Relaxed surfaces of F5BeN3Ge3 (P-31m)

Miller indices refer to the conventional cell with roughly a = 5.3 Å, c = 27.1 Å. A slab's termination, or an adsorbate's site, needn't be the most stable one. Unless it was free, the lattice is the bulk crystal's, which may come from another functional.

A (0001) slab (4 Be, 20 F, 12 Ge and 12 N atoms), relaxed in r2SCAN+rVV10:
48
Lattice="5.2931 0 0 -2.6465 4.5839 0 0 0 38.4886" pbc="T T F"
F 3.529 0 7.419
F 0.882 1.528 7.419
F -1.764 3.056 7.419
Ge 3.529 0 9.129
Ge 0.882 1.528 9.129
Ge -1.764 3.056 9.129
N 1.764 0 9.67
N -0.882 1.528 9.67
N 1.764 3.056 9.67
F 3.543 0 12.367
F 0.875 1.516 12.367
F -1.772 3.068 12.367
Ge 3.532 0 14.077
Ge 0.881 1.525 14.077
Ge -1.766 3.059 14.077
N 0 0 14.633
N 2.647 1.528 14.608
N 0 3.056 14.608
F 2.663 0 17.255
F -1.332 2.306 17.255
F 1.315 2.278 17.255
Be 2.647 1.528 17.693
Be 0 3.056 17.693
F 2.647 1.528 19.244
F 0 3.056 19.244
Be 2.647 1.528 20.796
Be 0 3.056 20.796
F 2.63 0 21.234
F -1.315 2.278 21.234
F 1.332 2.306 21.234
N 0 0 23.856
N 2.647 1.528 23.881
N 0 3.056 23.881
Ge 1.761 0 24.411
Ge -0.881 1.525 24.411
Ge 1.766 3.059 24.411
F 1.75 0 26.122
F -0.875 1.516 26.122
F 1.772 3.068 26.122
N 3.529 0 28.819
N 0.882 1.528 28.819
N -1.764 3.056 28.819
Ge 1.764 0 29.36
Ge -0.882 1.528 29.36
Ge 1.764 3.056 29.36
F 1.764 0 31.07
F -0.882 1.528 31.07
F 1.764 3.056 31.07

A (0001) slab (8 Be, 40 F, 24 Ge and 24 N atoms), relaxed in r2SCAN+rVV10 with the first 50 atoms held:
96
Lattice="5.2931 0 0 -2.6465 4.5839 0 0 0 65.5976" pbc="T T F"
F 2.647 1.528 19.244
F 0 3.056 19.244
Be 2.647 1.528 20.817
Be 0 3.056 20.817
F 2.629 0 21.283
F -1.315 2.277 21.283
F 1.332 2.307 21.283
N 0 0 24.061
N 2.647 1.528 24.083
N 0 3.056 24.083
Ge 1.762 0 24.642
Ge -0.881 1.526 24.642
Ge 1.766 3.058 24.642
F 1.752 0 26.367
F -0.876 1.517 26.367
F 1.771 3.067 26.367
N 3.529 0 29.246
N 0.882 1.528 29.246
N -1.764 3.056 29.246
Ge 1.764 0 29.814
Ge -0.882 1.528 29.814
Ge 1.764 3.056 29.814
F 1.764 0 31.539
F -0.882 1.528 31.539
F 1.765 3.056 31.539
F 3.529 0 34.059
F 0.882 1.528 34.059
F -1.765 3.056 34.059
Ge 3.529 0 35.784
Ge 0.882 1.528 35.784
Ge -1.764 3.056 35.784
N 1.764 0 36.352
N -0.882 1.528 36.352
N 1.764 3.056 36.352
F 3.541 0 39.231
F 0.876 1.517 39.231
F -1.771 3.067 39.231
Ge 3.531 0 40.956
Ge 0.881 1.526 40.956
Ge -1.766 3.058 40.956
N 0 0 41.537
N 2.647 1.528 41.515
N 0 3.056 41.515
F 2.664 0 44.315
F -1.332 2.307 44.315
F 1.315 2.277 44.315
Be 2.647 1.528 44.78
Be 0 3.056 44.78
F 2.647 1.528 46.353
F 0 3.056 46.353
F 3.529 0 7.419
F 0.882 1.528 7.419
F -1.764 3.056 7.419
Ge 3.529 0 9.129
Ge 0.882 1.528 9.129
Ge -1.764 3.056 9.129
N 1.764 0 9.67
N -0.882 1.528 9.67
N 1.764 3.056 9.67
F 3.543 0 12.367
F 0.875 1.516 12.367
F -1.772 3.068 12.367
Ge 3.532 0 14.077
Ge 0.881 1.525 14.077
Ge -1.766 3.059 14.077
N 0 0 14.633
N 2.647 1.528 14.608
N 0 3.056 14.608
F 2.663 0 17.255
F -1.332 2.306 17.255
F 1.315 2.278 17.255
Be 2.647 1.528 17.693
Be 0 3.056 17.693
Be 2.647 1.528 47.904
Be 0 3.056 47.904
F 2.63 0 48.343
F -1.315 2.278 48.343
F 1.332 2.306 48.343
N 0 0 50.965
N 2.647 1.528 50.99
N 0 3.056 50.99
Ge 1.761 0 51.52
Ge -0.881 1.525 51.52
Ge 1.766 3.059 51.52
F 1.75 0 53.231
F -0.875 1.516 53.231
F 1.772 3.068 53.231
N 3.529 0 55.928
N 0.882 1.528 55.928
N -1.764 3.056 55.928
Ge 1.764 0 56.468
Ge -0.882 1.528 56.468
Ge 1.764 3.056 56.468
F 1.764 0 58.179
F -0.882 1.528 58.179
F 1.764 3.056 58.179
